Relaxed structures from a DFT study of the gas-phase abstraction TaCl5 + CH3 → TaCl4 + CH3Cl

They can include metastable forms and fragments. Learned potentials proposed many of the starting structures.

A free molecule (4 Cl and 1 Ta atoms, doublet), relaxed in ωB97X-D3(BJ):
5
pbc="F F F"
Ta 0.001 0 0.001
Cl 1.047 -1.75 -1.006
Cl -2.166 0.537 -0.441
Cl -0.038 -0.598 2.196
Cl 1.155 1.812 -0.75

The products' complex (1 C, 5 Cl, 3 H and 1 Ta atoms, doublet), relaxed in ωB97X-D3(BJ):
10
pbc="F F F"
Ta 0.783 -1.163 0.76
Cl -1.438 -1.752 0.667
Cl 1.484 -0.349 2.796
Cl -0.174 1.319 0.634
Cl 1.604 -3.304 0.872
Cl 2.073 -0.488 -1.018
C -0.972 1.419 -0.958
H -0.212 1.222 -1.722
H -1.381 2.432 -1.053
H -1.766 0.664 -0.979

The reactants' complex (1 C, 5 Cl, 3 H and 1 Ta atoms, doublet), relaxed in ωB97X-D3(BJ):
10
pbc="F F F"
Ta 0.471 0.35 0.944
Cl -1.143 -1.03 1.861
Cl 1.743 -1.542 0.563
Cl 1.444 1.138 2.804
Cl 1.731 1.427 -0.667
Cl -1.18 1.936 0.625
C -0.723 -0.535 -1.449
H 0.103 -1.17 -1.778
H -1.584 -1.005 -0.967
H -0.862 0.432 -1.936
